Relaxed structures from a DFT study of In in place of Ti at the head-to-tail 90° domain wall on (101) in tetragonal PbTiO3

They can include metastable forms and reference structures, such as a clean host or a free molecule. Learned potentials proposed many of the starting structures, and made any amorphous part.

The defect with the wall at one place (InO156Pb52Ti51, charge -1), relaxed in r2SCAN+rVV10:
260
Lattice="5.7218 7.7498 0 -5.7218 7.7498 0 3.587 -0.0001 37.0891" pbc="T T T"
O -4.216 5.814 0.408
O 1.506 5.814 0.404
O -4.215 9.689 0.405
O 1.507 9.688 0.405
O -1.341 1.937 0.459
O -1.343 5.814 0.463
O -1.341 9.69 0.46
O -1.342 13.563 0.459
O 0.114 3.876 1.825
O 0.114 7.751 1.825
O 5.837 7.751 1.825
O 0.115 11.626 1.825
Ti -0.078 1.939 2.071
Ti -0.079 5.813 2.071
Ti -0.078 9.688 2.071
Ti -0.078 13.563 2.07
Pb 2.679 3.876 2.195
Pb -3.043 7.751 2.195
Pb 2.679 7.75 2.195
Pb 2.679 11.626 2.195
O 1.468 5.813 3.25
O 1.468 9.688 3.25
O 1.468 1.939 3.25
O -1.395 5.813 3.27
O 4.327 5.813 3.268
O -1.395 9.688 3.268
O 4.327 9.688 3.268
O 1.468 13.563 3.25
O 2.791 3.876 4.664
O -2.931 7.751 4.664
O 2.791 7.751 4.664
O 2.79 11.626 4.664
Ti -3.179 5.813 4.927
Ti 2.542 5.813 4.926
Ti -3.179 9.688 4.927
Ti 2.542 9.688 4.927
Pb -0.438 3.876 5.036
Pb -0.438 7.75 5.036
Pb 5.284 7.75 5.035
Pb -0.438 11.626 5.035
O 1.234 1.938 6.107
O -1.617 5.813 6.099
O 1.234 5.813 6.107
O 4.105 5.813 6.098
O -1.617 9.688 6.099
O 1.234 9.688 6.107
O 4.105 9.688 6.099
O 1.234 13.563 6.107
O -0.31 3.876 7.52
O -0.31 7.751 7.52
O 5.412 7.75 7.52
O -0.31 11.626 7.52
Ti -0.564 1.938 7.782
Ti -0.564 5.813 7.782
Ti -0.564 9.688 7.782
Ti -0.564 13.563 7.782
Pb 2.176 3.875 7.901
Pb -3.545 7.75 7.901
Pb 2.176 7.751 7.901
Pb 2.176 11.625 7.901
O 1.004 5.813 8.949
O 1.004 1.938 8.95
O -1.874 5.813 8.96
O 3.848 5.813 8.96
O -1.874 9.688 8.96
O 1.004 9.688 8.95
O 3.848 9.688 8.96
O 1.004 13.563 8.95
O 2.301 3.875 10.374
O -3.42 7.75 10.374
O 2.301 7.75 10.374
O 2.301 11.625 10.374
Ti 2.061 1.938 10.642
Ti 2.061 5.813 10.642
Ti 2.061 9.688 10.642
Ti 2.061 13.563 10.643
Pb -0.924 3.875 10.755
Pb -0.924 7.75 10.755
Pb 4.797 7.75 10.755
Pb -0.924 11.625 10.755
O 0.74 1.938 11.818
O -2.102 5.813 11.804
O 0.739 5.813 11.816
O 3.62 5.813 11.803
O -2.102 9.688 11.803
O 0.74 9.688 11.818
O 3.62 9.688 11.803
O 0.74 13.563 11.818
O -0.786 3.875 13.213
O -0.786 7.75 13.213
O 4.935 7.75 13.212
O -0.787 11.625 13.212
Ti -0.957 5.813 13.498
Ti 4.764 5.813 13.498
Ti -0.958 9.688 13.499
Ti 4.764 9.687 13.499
Pb 1.79 3.874 13.592
Pb -3.932 7.75 13.593
Pb 1.79 7.751 13.592
Pb 1.79 11.625 13.593
O 0.55 1.936 14.628
O 0.553 5.813 14.623
O 0.55 9.689 14.628
O 0.55 13.563 14.627
O -2.322 5.813 14.685
O 3.398 5.813 14.682
O -2.323 9.687 14.683
O 3.398 9.688 14.683
O 1.954 3.874 16.049
O 1.954 7.751 16.049
O -3.766 7.749 16.051
O 1.955 11.626 16.051
Ti 2.141 1.937 16.324
Ti 2.139 5.812 16.318
Ti 2.141 9.688 16.324
Ti 2.144 13.562 16.324
Pb -0.624 3.872 16.461
Pb 5.099 7.75 16.462
Pb -0.624 7.753 16.461
Pb -0.623 11.625 16.462
O 0.608 1.936 17.491
O -2.252 5.812 17.505
O 0.601 5.813 17.477
O 3.466 5.812 17.499
O -2.251 9.688 17.502
O 0.608 9.689 17.491
O 3.471 9.687 17.502
O 0.607 13.562 17.49
O -0.697 3.873 18.904
O 5.023 7.75 18.908
O -0.697 7.752 18.904
O -0.699 11.625 18.908
Ti -0.458 5.813 19.184
Ti 5.273 5.813 19.192
Ti -0.459 9.69 19.195
Ti 5.262 9.685 19.195
Pb 2.514 3.874 19.312
Pb -3.201 7.751 19.329
Pb 2.514 7.751 19.312
Pb 2.521 11.624 19.329
O 0.877 5.813 20.32
O 3.72 5.813 20.343
O 0.858 1.932 20.363
O -1.999 5.813 20.363
O -2.005 9.678 20.356
O 0.858 9.693 20.363
O 3.717 9.697 20.357
O 0.864 13.562 20.363
O 2.421 3.866 21.76
O -3.295 7.745 21.784
O 2.421 7.759 21.76
O 2.427 11.63 21.784
Ti 2.683 5.813 22.046
Ti 2.661 1.944 22.069
Ti 2.661 9.681 22.069
Ti 2.667 13.563 22.068
Pb -0.081 3.855 22.183
Pb 5.637 7.749 22.205
Pb -0.081 7.771 22.183
Pb -0.084 11.627 22.205
O 1.123 5.813 23.109
O 1.11 1.906 23.234
O -1.749 5.813 23.244
O 3.974 5.813 23.248
O 3.967 9.644 23.237
O -1.755 9.732 23.237
O 1.11 9.72 23.234
O 1.115 13.562 23.241
O -0.257 3.756 24.621
O -0.257 7.87 24.621
O 5.515 7.733 24.666
O -0.207 11.642 24.666
In 0.053 5.813 24.929
Ti 5.784 5.813 24.944
Ti 0.048 9.712 24.95
Ti 5.77 9.664 24.95
Pb 3.015 3.908 25.112
Pb 3.015 7.718 25.113
Pb -2.704 7.77 25.082
Pb 3.018 11.606 25.082
O 1.361 1.948 26.132
O 4.258 5.813 26.145
O -1.519 9.716 26.14
O 1.361 9.678 26.133
O 4.203 9.66 26.14
O 1.343 13.563 26.145
O -1.643 5.813 26.166
O 1.561 5.814 26.328
O 2.932 3.856 27.606
O -2.848 7.76 27.578
O 2.932 7.771 27.606
O 2.874 11.617 27.578
Ti 3.164 1.924 27.826
Ti 3.123 5.813 27.784
Ti 3.164 9.702 27.826
Ti 3.145 13.563 27.821
Pb 0.452 3.909 27.917
Pb 0.452 7.717 27.917
Pb 6.109 7.741 27.929
Pb 0.387 11.635 27.929
O 1.579 1.951 28.996
O -1.262 5.813 29.007
O 4.455 5.813 29
O -1.258 9.666 29.019
O 1.579 9.676 28.996
O 4.464 9.711 29.019
O 1.555 13.563 28.99
O 1.607 5.813 29.054
O 0.265 3.882 30.43
O 0.265 7.745 30.43
O 5.979 7.755 30.412
O 0.257 11.621 30.412
Pb 3.507 3.887 30.75
Ti 0.527 5.813 30.684
Ti 6.232 5.813 30.653
Pb 3.507 7.74 30.75
Ti 0.523 9.681 30.655
Ti 6.244 9.695 30.655
Pb -2.213 7.749 30.767
Pb 3.508 11.627 30.767
O -1.06 5.813 31.849
O 4.659 5.813 31.836
O -1.054 9.685 31.841
O 4.667 9.691 31.841
O 1.814 13.563 31.846
O 1.822 1.935 31.851
O 1.824 5.813 31.884
O 1.822 9.691 31.851
O 3.355 3.875 33.265
O -2.37 7.75 33.265
O 3.355 7.752 33.265
O 3.352 11.627 33.265
Ti 3.601 1.941 33.502
Ti 3.593 5.813 33.508
Ti 3.601 9.686 33.502
Ti 3.599 13.563 33.512
Pb 0.869 3.871 33.61
Pb 0.869 7.755 33.61
Pb 6.59 7.751 33.604
Pb 0.868 11.626 33.604
O 2.03 1.938 34.68
O -0.811 5.814 34.705
O 2.034 5.813 34.689
O 4.91 5.814 34.698
O -0.812 9.688 34.7
O 2.03 9.689 34.681
O 4.91 9.689 34.7
O 2.029 13.563 34.681
O 0.705 3.875 36.09
O 0.705 7.751 36.09
O 6.427 7.751 36.087
O 0.705 11.626 36.087
Ti 6.604 5.813 36.35
Pb 3.864 3.877 36.426
Ti 0.882 5.813 36.353
Pb -1.858 7.753 36.428
Pb 3.864 7.75 36.426
Ti 0.884 9.689 36.35
Ti 6.606 9.687 36.35
Pb 3.863 11.623 36.428

The defect with the wall at one place (InO156Pb52Ti51, charge -1), relaxed in r2SCAN+rVV10:
260
Lattice="5.7218 7.7498 0 -5.7218 7.7498 0 2.1353 -0.0001 37.0891" pbc="T T T"
O 1.118 1.936 0.36
O -1.729 5.813 0.414
O 1.115 5.813 0.355
O 3.99 5.813 0.418
O -1.729 9.689 0.416
O 1.118 9.69 0.36
O 3.992 9.687 0.416
O 1.118 13.563 0.36
O -0.285 3.874 1.781
O 5.436 7.75 1.783
O -0.285 7.752 1.781
O -0.286 11.627 1.783
Ti -0.471 1.937 2.056
Ti -0.469 5.813 2.05
Ti -0.471 9.689 2.056
Ti -0.475 13.563 2.057
Pb 2.293 3.872 2.193
Pb -3.429 7.75 2.195
Pb 2.293 7.754 2.193
Pb 2.292 11.626 2.194
O 1.062 1.937 3.223
O -1.796 5.813 3.231
O 1.07 5.813 3.208
O 3.922 5.813 3.238
O -1.801 9.687 3.234
O 1.062 9.69 3.223
O 3.921 9.689 3.234
O 1.063 13.563 3.222
O 2.369 3.874 4.635
O -3.351 7.75 4.639
O 2.369 7.753 4.635
O 2.371 11.626 4.639
Ti -3.6 5.813 4.924
Ti 2.131 5.813 4.915
Ti -3.59 9.685 4.927
Ti 2.132 9.691 4.927
Pb -0.842 3.875 5.044
Pb -0.842 7.751 5.044
Pb 4.874 7.752 5.061
Pb -0.848 11.624 5.061
O 0.815 1.932 6.095
O -2.047 5.813 6.075
O 0.796 5.813 6.051
O 3.672 5.813 6.095
O -2.044 9.697 6.088
O 0.815 9.694 6.095
O 3.678 9.679 6.088
O 0.809 13.563 6.095
O -0.746 3.867 7.491
O 4.969 7.746 7.515
O -0.746 7.759 7.491
O -0.753 11.63 7.516
Ti -0.987 1.945 7.801
Ti -1.008 5.813 7.777
Ti 4.729 5.813 7.799
Ti -0.987 9.681 7.801
Pb 1.755 3.855 7.915
Pb -3.963 7.749 7.937
Pb 1.755 7.771 7.915
Pb 1.759 11.627 7.937
O 0.552 5.813 8.841
O 0.565 1.906 8.966
O -2.299 5.813 8.98
O 3.424 5.813 8.976
O -2.292 9.643 8.969
O 0.565 9.72 8.966
O 3.43 9.733 8.969
O 0.56 13.563 8.973
O 1.932 3.757 10.353
O -3.841 7.733 10.399
O 1.932 7.87 10.353
O 1.881 11.642 10.399
Ti 1.626 1.915 10.682
In 1.62 5.813 10.661
Ti 1.626 9.712 10.682
Ti 1.612 13.563 10.677
Pb -1.341 3.908 10.845
Pb -1.341 7.718 10.845
Pb 4.378 7.77 10.814
Pb -1.344 11.606 10.814
O 0.314 1.949 11.865
O -2.584 5.813 11.877
O 3.317 5.813 11.898
O -2.529 9.659 11.872
O 0.314 9.677 11.865
O 3.193 9.716 11.872
O 0.331 13.563 11.878
O 0.114 5.812 12.062
O -1.26 3.855 13.339
O -1.259 7.77 13.339
O 4.522 7.759 13.31
O -1.2 11.616 13.31
Ti -1.451 5.813 13.517
Pb 1.221 3.909 13.65
Ti 4.25 5.813 13.554
Ti -1.491 9.702 13.559
Ti 4.23 9.673 13.559
Pb -4.436 7.741 13.662
Pb 1.221 7.716 13.65
Pb 1.286 11.634 13.662
O 0.093 1.95 14.729
O -2.783 5.813 14.732
O 2.935 5.813 14.739
O 0.093 9.676 14.729
O 0.118 13.563 14.722
O 0.065 5.813 14.787
O -2.791 9.711 14.751
O 2.931 9.665 14.752
O -4.308 7.755 16.145
O 1.414 11.621 16.145
O 1.406 3.881 16.164
O 1.405 7.744 16.164
Ti 1.148 1.945 16.389
Ti 1.143 5.813 16.418
Ti 1.148 9.681 16.389
Ti 1.161 13.563 16.386
Pb -1.836 3.886 16.484
Pb -1.836 7.74 16.483
Pb 3.884 7.748 16.501
Pb -1.838 11.627 16.501
O -0.152 1.935 17.585
O -2.989 5.813 17.569
O -0.154 5.813 17.618
O 2.73 5.813 17.582
O -2.997 9.691 17.574
O -0.152 9.691 17.585
O 2.725 9.685 17.574
O -0.143 13.563 17.579
O -1.687 3.874 18.999
O 4.038 7.749 18.999
O -1.687 7.751 18.998
O -1.684 11.626 18.998
Ti -1.926 5.813 19.241
Ti 3.79 5.813 19.247
Ti -1.934 9.686 19.237
Ti 3.788 9.69 19.237
Pb 0.798 3.871 19.344
Pb 0.798 7.755 19.344
Pb 6.522 7.75 19.337
Pb 0.8 11.626 19.337
O 2.478 1.938 20.433
O -0.367 5.813 20.423
O 2.478 5.813 20.439
O 5.36 5.813 20.414
O -0.363 9.688 20.414
O 2.478 9.687 20.433
O 5.359 9.687 20.414
O 2.479 13.563 20.431
O 0.96 3.875 21.824
O 0.96 7.751 21.824
O 6.682 7.75 21.82
O 0.96 11.626 21.82
Ti 0.782 1.937 22.084
Ti 0.783 5.813 22.087
Ti 0.782 9.689 22.084
Ti 0.783 13.563 22.084
Pb 3.524 3.873 22.162
Pb -2.198 7.75 22.16
Pb 3.524 7.753 22.162
Pb 3.524 11.627 22.16
O 2.293 1.937 23.228
O 2.293 5.813 23.231
O 2.293 9.689 23.228
O 2.294 13.563 23.227
O -0.58 5.813 23.285
O 5.141 5.813 23.281
O -0.582 9.689 23.282
O 5.14 9.687 23.282
O 3.685 3.875 24.648
O -2.036 7.75 24.648
O 3.685 7.751 24.648
O 3.685 11.626 24.648
Ti -1.842 5.813 24.894
Ti 3.879 5.813 24.892
Ti -1.843 9.687 24.893
Ti 3.879 9.689 24.893
Pb 1.123 3.876 25.017
Pb 1.123 7.751 25.017
Pb 6.844 7.75 25.017
Pb 1.122 11.626 25.017
O 2.333 1.938 26.073
O -0.526 5.813 26.093
O 2.333 5.813 26.073
O 5.195 5.813 26.091
O -0.526 9.688 26.091
O 2.333 9.688 26.073
O 5.196 9.688 26.091
O 2.332 13.563 26.072
O 1.012 3.876 27.488
O 1.012 7.751 27.488
O 6.733 7.751 27.487
O 1.012 11.626 27.487
Ti 1.261 1.938 27.75
Ti 1.261 5.813 27.75
Ti 1.261 9.688 27.75
Ti 1.261 13.563 27.75
Pb 4.241 3.876 27.858
Pb -1.481 7.751 27.859
Pb 4.241 7.75 27.858
Pb 4.241 11.626 27.859
O 2.569 1.938 28.93
O -0.301 5.813 28.922
O 2.569 5.813 28.93
O 5.42 5.813 28.921
O -0.302 9.688 28.922
O 2.569 9.688 28.93
O 5.42 9.688 28.921
O 2.569 13.563 28.93
O 4.115 3.876 30.343
O -1.607 7.751 30.343
O 4.115 7.751 30.343
O 4.115 11.626 30.343
Ti -1.352 5.813 30.605
Ti 4.369 5.813 30.605
Ti -1.353 9.688 30.605
Ti 4.369 9.688 30.605
Pb 1.629 3.876 30.724
Pb 1.629 7.751 30.724
Pb 7.351 7.75 30.724
Pb 1.629 11.626 30.724
O 2.802 1.938 31.773
O -0.042 5.813 31.783
O 2.801 5.813 31.772
O 5.68 5.813 31.783
O -0.042 9.688 31.783
O 2.802 9.688 31.773
O 5.68 9.688 31.783
O 2.802 13.563 31.773
O 1.505 3.875 33.197
O 1.505 7.751 33.197
O 7.227 7.75 33.197
O 1.505 11.626 33.197
Ti 1.745 1.938 33.465
Ti 1.744 5.813 33.465
Ti 1.745 9.688 33.465
Ti 1.745 13.563 33.466
Pb 4.73 3.876 33.578
Pb -0.992 7.751 33.578
Pb 4.729 7.75 33.578
Pb 4.73 11.625 33.578
O 3.066 1.938 34.641
O 0.186 5.813 34.625
O 3.067 5.813 34.639
O 5.908 5.813 34.627
O 0.186 9.688 34.626
O 3.066 9.688 34.64
O 5.908 9.688 34.626
O 3.067 13.563 34.641
O 4.591 3.875 36.035
O -1.13 7.75 36.034
O 4.591 7.751 36.035
O 4.592 11.626 36.034
Ti -0.961 5.813 36.319
Ti 4.76 5.813 36.32
Ti -0.961 9.688 36.32
Ti 4.761 9.688 36.32
Pb 2.011 3.874 36.414
Pb 2.011 7.752 36.414
Pb 7.733 7.75 36.416
Pb 2.011 11.626 36.416

The defect with the wall at one place (InO156Pb52Ti51, charge -1), relaxed in r2SCAN+rVV10:
260
Lattice="5.7218 7.7498 0 -5.7218 7.7498 0 3.587 -0.0001 37.0891" pbc="T T T"
O -1.341 1.938 0.443
O -4.217 5.813 0.389
O -1.341 5.813 0.444
O 1.505 5.813 0.39
O -4.216 9.688 0.389
O -1.341 9.688 0.443
O 1.505 9.688 0.389
O -1.341 13.563 0.444
O 0.112 3.875 1.81
O 0.112 7.75 1.81
O 5.834 7.75 1.81
O 0.112 11.625 1.81
Ti -0.079 1.938 2.066
Ti -0.079 5.813 2.066
Ti -0.079 9.688 2.066
Ti -0.079 13.563 2.066
Pb 2.678 3.875 2.195
Pb -3.044 7.75 2.195
Pb 2.678 7.75 2.195
Pb 2.678 11.625 2.195
O 1.465 1.938 3.241
O 1.465 5.813 3.241
O 1.465 9.688 3.241
O 1.466 13.563 3.24
O -1.399 5.813 3.257
O 4.323 5.813 3.257
O -1.399 9.688 3.257
O 4.323 9.688 3.257
O 2.789 3.876 4.655
O -2.933 7.75 4.654
O 2.789 7.75 4.655
O 2.789 11.625 4.655
Ti -3.174 5.813 4.926
Ti 2.547 5.813 4.927
Ti -3.174 9.688 4.926
Ti 2.547 9.687 4.926
Pb -0.431 3.875 5.042
Pb -0.431 7.75 5.042
Pb 5.291 7.75 5.041
Pb -0.431 11.625 5.041
O 1.235 1.938 6.101
O -1.615 5.813 6.094
O 1.236 5.813 6.101
O 4.107 5.813 6.094
O -1.615 9.687 6.094
O 1.235 9.687 6.101
O 4.107 9.688 6.094
O 1.235 13.563 6.098
O -0.303 3.876 7.514
O -0.303 7.75 7.514
O 5.42 7.751 7.513
O -0.302 11.625 7.513
Ti -0.547 1.938 7.784
Ti -0.548 5.813 7.785
Ti -0.547 9.688 7.784
Ti -0.547 13.563 7.783
Pb 2.195 3.877 7.91
Pb 2.195 7.749 7.91
Pb -3.526 7.752 7.907
Pb 2.196 11.624 7.907
O 1.016 1.939 8.948
O 1.016 9.687 8.948
O 1.02 13.563 8.942
O -1.862 5.813 8.957
O 1.016 5.813 8.95
O 3.863 5.813 8.958
O -1.861 9.689 8.957
O 3.861 9.686 8.957
O 2.321 3.877 10.371
O 2.321 7.749 10.371
O -3.4 7.752 10.367
O 2.322 11.624 10.367
Ti 2.09 1.939 10.647
Ti 2.09 9.687 10.647
Ti 2.093 13.563 10.641
Ti 2.088 5.813 10.652
Pb -0.892 3.874 10.765
Pb 4.83 7.749 10.766
Pb -0.892 7.752 10.765
Pb -0.892 11.627 10.766
O 0.767 1.939 11.818
O -2.076 5.813 11.802
O 0.764 5.813 11.822
O 3.643 5.813 11.807
O -2.078 9.687 11.805
O 0.767 9.687 11.818
O 3.644 9.689 11.805
O 0.763 13.563 11.803
O -0.752 3.876 13.212
O -0.752 7.75 13.212
O 4.97 7.753 13.212
O -0.752 11.623 13.212
Ti -0.906 5.813 13.5
Ti 4.806 5.813 13.505
Ti -0.919 9.686 13.507
Ti 4.802 9.69 13.507
Pb 1.84 3.872 13.62
Pb -3.887 7.752 13.597
Pb 1.84 7.753 13.62
Pb 1.835 11.624 13.597
O 0.587 1.944 14.636
O 0.594 5.813 14.636
O 0.586 9.682 14.636
O 0.608 13.563 14.594
O -2.273 5.813 14.68
O 3.453 5.814 14.702
O -2.279 9.697 14.693
O 3.443 9.679 14.693
O -3.726 7.759 16.035
O 1.996 11.617 16.035
O 2.008 3.88 16.062
O 2.008 7.747 16.062
Ti 2.165 1.932 16.346
Ti 2.171 5.813 16.345
Ti 2.164 9.694 16.346
Ti 2.188 13.563 16.313
Pb -0.609 3.877 16.488
Pb -0.609 7.748 16.488
Pb 5.122 7.776 16.467
Pb -0.6 11.598 16.467
O 0.659 13.563 17.394
O 0.643 1.971 17.516
O -2.223 5.813 17.525
O 0.649 5.813 17.522
O 3.494 5.814 17.532
O -2.231 9.64 17.519
O 0.643 9.656 17.516
O 3.49 9.737 17.519
O -0.693 3.894 18.936
O -0.692 7.733 18.936
O 4.979 7.872 18.893
O -0.743 11.504 18.893
Ti -0.434 5.813 19.221
In 5.277 5.813 19.199
Ti -0.449 9.662 19.23
Ti 5.273 9.713 19.229
Pb 2.521 3.857 19.354
Pb -3.207 7.714 19.383
Pb 2.521 7.768 19.353
Pb 2.516 11.659 19.382
O 0.867 1.93 20.41
O -1.954 5.814 20.421
O 0.85 5.814 20.421
O 3.588 5.814 20.447
O -2.008 9.659 20.419
O 0.867 9.697 20.41
O 3.714 9.718 20.418
O 1.068 13.567 20.597
O 2.377 3.866 21.855
O -3.286 7.771 21.881
O 2.377 7.76 21.855
O 2.434 11.607 21.88
Ti 2.667 1.952 22.102
Ti 2.649 5.813 22.097
Ti 2.667 9.674 22.101
Ti 2.627 13.562 22.059
Pb -0.109 3.884 22.207
Pb -0.11 7.74 22.207
Pb 5.677 7.715 22.192
Pb -0.046 11.657 22.194
O 1.082 1.926 23.274
O -1.766 5.813 23.276
O 1.057 5.813 23.268
O 3.96 5.813 23.287
O -1.757 9.711 23.296
O 1.082 9.702 23.273
O 3.964 9.667 23.296
O 1.108 13.563 23.328
O -0.243 3.871 24.69
O 5.487 7.745 24.707
O -0.242 7.755 24.689
O -0.234 11.632 24.706
Ti 0.013 5.813 24.929
Ti 0.025 9.695 24.932
Ti 5.747 9.681 24.931
Pb 3.008 3.877 25.047
Ti 5.751 5.813 24.959
Pb -2.715 7.739 25.029
Pb 3.009 7.749 25.047
Pb 3.007 11.635 25.029
O 1.32 1.941 26.132
O -1.56 5.814 26.114
O 1.312 5.813 26.127
O 4.165 5.813 26.127
O -1.552 9.691 26.119
O 1.32 9.685 26.132
O 4.17 9.685 26.119
O 1.321 13.563 26.163
O 2.854 3.877 27.545
O 2.854 7.75 27.545
O -2.865 7.752 27.545
O 2.857 11.625 27.545
Ti 3.121 1.936 27.781
Ti 3.119 5.813 27.791
Ti 3.121 9.69 27.781
Ti 3.113 13.563 27.786
Pb 0.38 3.875 27.892
Pb 0.38 7.751 27.892
Pb 6.103 7.754 27.898
Pb 0.381 11.622 27.898
O 1.543 1.939 28.965
O -1.305 5.813 28.976
O 1.541 5.813 28.965
O 4.418 5.813 28.984
O -1.304 9.688 28.978
O 1.542 9.688 28.965
O 4.418 9.688 28.978
O 1.546 13.563 28.973
O 0.236 3.876 30.39
O 0.236 7.75 30.39
O 5.959 7.751 30.393
O 0.237 11.625 30.393
Ti 0.497 5.813 30.637
Ti 6.22 5.813 30.64
Ti 0.499 9.687 30.637
Ti 6.22 9.689 30.637
Pb 3.482 3.874 30.747
Pb -2.24 7.75 30.745
Pb 3.482 7.752 30.747
Pb 3.482 11.626 30.745
O 1.803 1.939 31.825
O -1.077 5.813 31.813
O 1.802 5.813 31.825
O 4.645 5.813 31.816
O -1.076 9.687 31.814
O 1.803 9.687 31.825
O 4.646 9.689 31.814
O 1.802 13.563 31.829
O 3.342 3.875 33.239
O -2.38 7.751 33.239
O 3.342 7.751 33.239
O 3.342 11.625 33.239
Ti 3.587 1.938 33.49
Ti 3.587 5.813 33.491
Ti 3.587 9.688 33.49
Ti 3.586 13.563 33.49
Pb 0.853 3.876 33.596
Pb 0.853 7.75 33.596
Pb 6.575 7.751 33.596
Pb 0.853 11.625 33.596
O 2.023 1.938 34.66
O -0.82 5.813 34.677
O 2.022 5.813 34.66
O 4.902 5.813 34.679
O -0.819 9.688 34.678
O 2.023 9.688 34.66
O 4.902 9.688 34.678
O 2.023 13.563 34.661
O 0.705 3.876 36.069
O 0.705 7.75 36.069
O 6.427 7.75 36.069
O 0.705 11.625 36.069
Ti 0.879 5.813 36.341
Ti 6.6 5.813 36.341
Ti 0.878 9.688 36.341
Ti 6.6 9.688 36.341
Pb 3.853 3.875 36.423
Pb -1.869 7.75 36.423
Pb 3.853 7.75 36.423
Pb 3.853 11.625 36.423
